Relaxed structures from a DFT study of the aqueous equilibrium [Ba(H2O)9]²⁺ + C2H3O2⁻ ⇌ [Ba(C2H3O2)(H2O)7]⁺ + 2 H2O; ligand, in any protonation state: acetate

They can include metastable forms and fragments. Learned potentials proposed many of the starting structures.

A dissolved species (1 Ba, 2 C, 19 H and 10 O atoms, charge +1, singlet), relaxed in B3LYP-D4 in a continuum of water:
32
pbc="F F F"
Ba 0.029 -0.789 0.368
O -0.049 1.624 -1.093
C -0.317 2.793 -0.685
C -0.188 3.954 -1.65
O -0.714 3.039 0.498
H 0.461 3.702 -2.5
H 0.189 4.848 -1.134
H -1.192 4.192 -2.039
O -2.099 0.838 1.374
O -0.914 -1.887 2.762
O 0.432 -3.609 -0.096
O 1.023 1.377 1.939
O 2.371 -1.642 1.678
O 2.208 0.174 -1.473
O -2.396 -1.61 -0.794
O 0.558 -1.886 -2.335
H -1.723 1.71 1.095
H -2.97 0.788 0.953
H -1.763 -1.665 3.176
H -0.66 -2.739 3.148
H -0.262 -4.271 0.043
H 0.473 -3.48 -1.061
H 0.44 2.096 1.605
H 0.912 1.383 2.901
H 2.796 -2.488 1.47
H 3.101 -1.045 1.907
H 3.103 0.494 -1.288
H 1.638 0.971 -1.533
H -2.498 -2.427 -1.306
H -3.266 -1.456 -0.394
H 1.304 -1.264 -2.446
H -0.027 -1.728 -3.091

A dissolved species (1 Ba, 2 C, 17 H and 9 O atoms, charge +1, singlet), relaxed in B3LYP-D4 in a continuum of water:
29
pbc="F F F"
Ba -0.481 -0.146 -0.702
O 1.282 -0.989 1.249
C 1.586 -0.444 2.347
C 2.605 -1.108 3.252
O 1.077 0.658 2.741
H 2.953 -2.064 2.842
H 2.163 -1.27 4.248
H 3.463 -0.43 3.385
O -3.17 -0.938 -0.736
O 0.946 2.144 0.448
O 0.038 -2.849 -1.192
O 1.983 0.808 -1.787
O -1.542 0.419 1.873
O -1.655 2.209 -1.667
O -0.986 -0.69 -3.423
H -3.677 -1.13 -1.54
H -3.829 -0.645 -0.087
H 0.547 3.018 0.565
H 1.024 1.758 1.357
H 0.476 -3.441 -0.561
H -0.406 -3.437 -1.823
H 2.093 1.209 -2.662
H 2.001 1.553 -1.155
H -0.685 0.605 2.328
H -2.092 1.201 2.029
H -1.46 3.093 -1.319
H -2.558 2.27 -2.014
H -1.188 0.005 -4.068
H -0.508 -1.366 -3.928

A dissolved species (1 Ba, 2 C, 15 H and 8 O atoms, charge +1, singlet), relaxed in B3LYP-D4 in a continuum of water:
26
pbc="F F F"
Ba -0.17 0.317 -0.424
O 1.635 -0.348 1.653
C 1.187 -1.524 1.823
C 1.868 -2.435 2.827
O 0.205 -1.977 1.157
H 1.146 -3.125 3.285
H 2.616 -3.042 2.288
H 2.39 -1.858 3.602
O 0.077 -1.348 -2.67
O 0.823 2.838 0.395
O 2.147 0.917 -1.895
O -2.522 -1.231 -0.626
O -1.802 1.86 -2.122
O -1.977 1.383 1.433
H 1.197 2.95 1.283
H -0.476 -2.129 -2.825
H -3.382 -0.889 -0.916
H -1.818 2.118 2.045
H -2.496 2.49 -1.874
H 2.814 1.565 -1.62
H 0.865 -1.483 -3.22
H 0.346 3.665 0.223
H -2.805 0.978 1.734
H -2.735 -1.92 0.022
H 2.614 0.313 -2.492
H -1.747 1.913 -3.088

A dissolved species (1 Ba, 2 C, 13 H and 7 O atoms, charge +1, singlet), relaxed in B3LYP-D4 in a continuum of water:
23
pbc="F F F"
Ba -0.234 0.158 0.395
O 1.318 0.363 -1.929
C 1.705 -0.847 -1.926
C 2.577 -1.341 -3.064
O 1.358 -1.664 -1.018
H 3.193 -0.528 -3.474
H 1.916 -1.705 -3.87
H 3.212 -2.178 -2.744
O -0.526 -2.167 1.885
O -0.804 2.734 -0.474
O -2.674 -0.495 -0.76
O -1.979 1.071 2.399
O 1.606 1.176 2.211
H -0.121 -3.029 1.7
H -3.298 0.138 -1.148
H -2.946 1.006 2.409
H 1.743 2.119 2.391
H -0.514 3.147 -1.302
H -1.414 3.371 -0.073
H -1.747 1.522 3.225
H 1.896 0.721 3.018
H -1.058 -2.303 2.684
H -3.21 -1.271 -0.533

A dissolved species with 12 outer waters (1 Ba, 2 C, 41 H and 21 O atoms, charge +1, singlet), relaxed in B3LYP-D4 in a continuum of water:
65
pbc="F F F"
Ba 0.099 -0.149 -0.323
O 1.552 -1.127 1.868
C 1.757 -0.644 3.017
C 2.638 -1.383 4
O 1.245 0.461 3.393
H 2.061 -1.598 4.913
H 3.477 -0.734 4.292
H 3.024 -2.319 3.579
O -2.687 -0.803 -0.386
O 1.392 2.02 1.102
O 0.785 -2.78 -1.138
O 2.665 0.088 -1.397
O -1.234 0.445 2.165
O -0.891 2.344 -1.351
O -0.71 -0.637 -3.092
H -2.934 -1.398 -1.129
H -2.926 -1.253 0.458
H 0.812 2.815 1.107
H 1.349 1.633 2.005
H 1.401 -3.161 -0.466
H 0.006 -3.387 -1.193
H 2.664 0.292 -2.361
H 3.205 0.788 -0.968
H -0.444 0.564 2.739
H -1.72 1.301 2.154
H -0.653 3.07 -0.732
H -1.866 2.25 -1.252
H -0.621 0.23 -3.546
H 0.007 -1.199 -3.466
O -2.656 2.785 1.752
H -3.351 3.108 2.345
H -3.11 2.481 0.927
O 2.52 -3.432 0.877
H 2.214 -2.615 1.354
H 2.251 -4.172 1.441
O -0.438 4.044 0.802
H -1.276 3.762 1.243
H -0.374 5.005 0.906
O 2.358 0.447 -4.135
H 2.057 -0.484 -4.151
H 1.535 0.981 -4.124
O -2.867 -1.725 2.19
H -3.672 -1.551 2.7
H -2.284 -0.941 2.347
O -1.473 -4.301 -1.466
H -1.931 -4.482 -0.631
H -2.036 -3.637 -1.929
O 3.918 2.048 0.126
H 4.111 2.884 -0.324
H 3.024 2.17 0.534
O 1.474 -2.215 -3.701
H 1.348 -2.536 -2.771
H 1.372 -2.991 -4.271
O 1.662 1.424 5.906
H 1.512 1.072 4.992
H 1.155 2.248 5.939
O -2.825 -2.25 -2.707
H -2.12 -1.627 -3.022
H -3.494 -2.297 -3.406
O -3.49 1.759 -0.629
H -3.329 0.781 -0.56
H -4.341 1.871 -1.078
O -0.058 1.921 -3.902
H -0.349 2.244 -3.012
H -0.489 2.493 -4.554

A dissolved species with 12 outer waters (1 Ba, 2 C, 43 H and 22 O atoms, charge +1, singlet), relaxed in B3LYP-D4 in a continuum of water:
68
pbc="F F F"
Ba -0.05 0.075 0.143
O 0.548 2.678 -0.85
C 0.13 3.828 -0.532
C 0.673 5.04 -1.262
O -0.751 4.017 0.367
H -0.104 5.406 -1.954
H 1.574 4.796 -1.84
H 0.885 5.851 -0.55
O -2.407 1.796 0.076
O -1.362 -0.966 2.53
O 1.381 -2.296 -0.78
O -0.021 2.122 2.227
O 2.029 -0.674 1.979
O 2.32 0.793 -1.47
O -1.897 -2.046 -0.305
O -0.927 0.089 -2.608
H -1.926 2.643 0.232
H -2.724 1.859 -0.857
H -2.221 -1.37 2.283
H -0.785 -1.686 2.87
H 0.912 -3.016 -0.291
H 1.276 -2.508 -1.736
H -0.321 2.892 1.688
H -0.722 1.962 2.898
H 2.806 -1.062 1.52
H 2.34 0.134 2.455
H 3.265 0.748 -1.184
H 2.014 1.719 -1.361
H -2.064 -2.286 -1.24
H -2.759 -1.93 0.149
H -0.143 0.16 -3.197
H -1.309 -0.793 -2.814
O 4.878 0.378 -0.596
H 4.634 -0.53 -0.292
H 5.516 0.246 -1.313
O -2.04 1.232 3.903
H -1.769 0.339 3.564
H -1.996 1.183 4.869
O -1.722 -2.543 -3.034
H -2.292 -2.795 -3.776
H -0.797 -2.755 -3.306
O -4.179 1.131 2.039
H -3.601 1.435 1.294
H -3.597 1.226 2.822
O -0.184 -3.969 0.746
H 0.096 -3.633 1.625
H -0.907 -3.364 0.463
O -2.923 1.926 -2.619
H -3.726 1.511 -2.966
H -2.205 1.255 -2.745
O 3.815 -1.96 0.301
H 4.247 -2.799 0.515
H 2.977 -2.186 -0.187
O -3.901 -1.515 1.504
H -4.124 -0.568 1.709
H -4.611 -2.054 1.881
O 1.524 -0.048 -3.883
H 1.918 0.433 -4.625
H 1.955 0.296 -3.054
O 0.974 -2.68 -3.489
H 1.501 -3.307 -4.008
H 1.249 -1.775 -3.781
O 2.53 1.776 3.077
H 2.578 1.855 4.041
H 1.6 2.022 2.839
O 0.662 -2.715 3.109
H 0.985 -3.032 3.965
H 1.276 -1.99 2.822
